Relaxed structures: P-3m1 MgBr2(0001) on P4/nmm BiOI(001)

6 cells of MgBr2(0001) on 5 of BiOI(001), with [11-20] along [100]; the film is strained by +4.5% and +0.5% in the plane and −1.6% along its normal. The learned potential PET-MAD placed the film on the substrate, for up to three pairs of terminations. DFT then relaxed up to 6 Å on each side of the interface, with the rest of the substrate held and the rest of the film rigid, and the same atoms of each slab alone.

The interface (20 Bi, 36 Br, 20 I, 18 Mg and 20 O atoms), relaxed in r2SCAN+rVV10:
114
Lattice="3.9947 0 0 0 19.9738 0 0 0 48" pbc="T T F"
I 1.996 0.003 6.86
I 1.996 3.998 6.86
I 1.996 7.993 6.86
I 1.996 11.988 6.86
I 1.996 15.982 6.86
Bi 3.992 1.995 8.718
Bi 3.992 5.989 8.718
Bi 3.992 9.984 8.718
Bi 3.992 13.979 8.718
Bi 3.992 17.974 8.718
O 0 0 9.936
O 1.997 1.996 9.935
O 0 3.994 9.936
O 1.997 5.99 9.935
O 0 7.989 9.936
O 1.997 9.985 9.935
O 0 11.984 9.936
O 1.997 13.98 9.935
O 0 15.979 9.936
O 1.997 17.975 9.935
Bi 1.997 0 11.155
Bi 1.997 3.995 11.155
Bi 1.997 7.989 11.155
Bi 1.997 11.984 11.155
Bi 1.997 15.979 11.155
I 0 1.997 12.998
I 0 5.992 12.998
I 0 9.987 12.998
I 0 13.982 12.998
I 0 17.976 12.998
I 1.997 0 16.1
I 1.997 3.995 16.1
I 1.997 7.989 16.1
I 1.997 11.984 16.1
I 1.997 15.979 16.1
Bi 0 1.997 17.943
Bi 0 5.992 17.943
Bi 0 9.987 17.943
Bi 0 13.982 17.943
Bi 0 17.976 17.943
O 0.001 0.002 19.163
O 1.996 1.998 19.158
O 3.994 3.993 19.165
O 1.999 5.989 19.155
O 0.003 7.99 19.158
O 1.998 9.989 19.155
O 3.993 11.986 19.165
O 1.996 13.979 19.157
O 0.001 15.977 19.161
O 2.001 17.976 19.155
Bi 1.998 0.002 20.374
Bi 2 3.995 20.375
Bi 1.994 7.99 20.374
Bi 2.001 11.984 20.376
Bi 1.997 15.976 20.374
I 3.971 2.004 22.238
I 0.014 6.006 22.218
I 0.006 9.975 22.224
I 3.975 13.974 22.238
I 0.027 17.971 22.205
Br 3.405 4.753 25.843
Br 1.429 8.126 25.753
Br 3.408 11.501 25.8
Br 1.433 1.443 25.911
Br 1.43 14.833 25.874
Br 3.399 18.124 25.958
Mg 3.418 7.019 27.239
Mg 1.418 10.355 27.241
Mg 1.417 3.685 27.337
Mg 3.419 13.691 27.317
Mg 3.418 0.367 27.403
Mg 1.413 17.013 27.406
Br 1.417 5.945 28.738
Br 3.42 9.242 28.703
Br 3.42 2.608 28.829
Br 1.417 12.551 28.758
Br 3.418 15.876 28.844
Br 1.414 19.237 28.874
Br 1.422 1.54 32.033
Br 3.419 4.868 32.033
Br 1.422 8.197 32.033
Br 3.419 11.526 32.033
Br 1.422 14.855 32.033
Br 3.419 18.184 32.033
Mg 3.421 0.43 33.497
Mg 1.423 3.759 33.497
Mg 3.421 7.088 33.497
Mg 1.423 10.417 33.497
Mg 3.421 13.746 33.497
Mg 1.423 17.075 33.497
Br 3.421 2.648 34.961
Br 1.423 5.977 34.961
Br 3.421 9.306 34.961
Br 1.423 12.635 34.961
Br 3.421 15.964 34.961
Br 1.423 19.293 34.961
Br 1.416 1.566 38.208
Br 3.413 4.895 38.208
Br 1.416 8.224 38.208
Br 3.413 11.553 38.208
Br 1.416 14.882 38.208
Br 3.413 18.211 38.208
Mg 3.412 0.46 39.672
Mg 1.414 3.789 39.672
Mg 3.412 7.118 39.672
Mg 1.414 10.447 39.672
Mg 3.412 13.776 39.672
Mg 1.414 17.105 39.672
Br 3.415 2.681 41.145
Br 1.417 6.01 41.145
Br 3.415 9.339 41.145
Br 1.417 12.668 41.145
Br 3.415 15.997 41.145
Br 1.417 19.326 41.145

The strained slab of P-3m1 MgBr2(0001) alone (36 Br and 18 Mg atoms), relaxed in r2SCAN+rVV10:
54
Lattice="3.9947 0 0 0 19.9738 0 0 0 28.8" pbc="T T F"
Br 1.429 1.499 6.762
Br 3.425 4.828 6.763
Br 1.427 8.158 6.762
Br 3.424 11.487 6.762
Br 1.427 14.816 6.763
Br 3.424 18.146 6.762
Mg 3.425 0.394 8.235
Mg 1.426 3.722 8.234
Mg 3.422 7.051 8.234
Mg 1.424 10.381 8.234
Mg 3.422 13.709 8.235
Mg 1.425 17.04 8.232
Br 3.426 2.614 9.697
Br 1.428 5.943 9.698
Br 3.424 9.272 9.697
Br 1.427 12.601 9.699
Br 3.424 15.931 9.695
Br 1.429 19.259 9.698
Br 1.429 1.548 12.927
Br 3.426 4.877 12.927
Br 1.429 8.206 12.927
Br 3.426 11.535 12.927
Br 1.429 14.863 12.927
Br 3.426 18.192 12.927
Mg 3.428 0.438 14.39
Mg 1.43 3.767 14.39
Mg 3.428 7.096 14.39
Mg 1.43 10.425 14.39
Mg 3.428 13.754 14.39
Mg 1.43 17.083 14.39
Br 3.428 2.656 15.854
Br 1.431 5.985 15.854
Br 3.428 9.314 15.854
Br 1.431 12.643 15.854
Br 3.428 15.972 15.854
Br 1.431 19.301 15.854
Br 1.423 1.574 19.102
Br 3.421 4.903 19.102
Br 1.423 8.232 19.102
Br 3.421 11.561 19.102
Br 1.423 14.89 19.102
Br 3.421 18.219 19.102
Mg 3.419 0.469 20.565
Mg 1.421 3.798 20.565
Mg 3.419 7.127 20.565
Mg 1.421 10.456 20.565
Mg 3.419 13.784 20.565
Mg 1.421 17.113 20.565
Br 3.422 2.69 22.038
Br 1.425 6.019 22.038
Br 3.422 9.348 22.038
Br 1.425 12.676 22.038
Br 3.422 16.005 22.038
Br 1.425 19.334 22.038
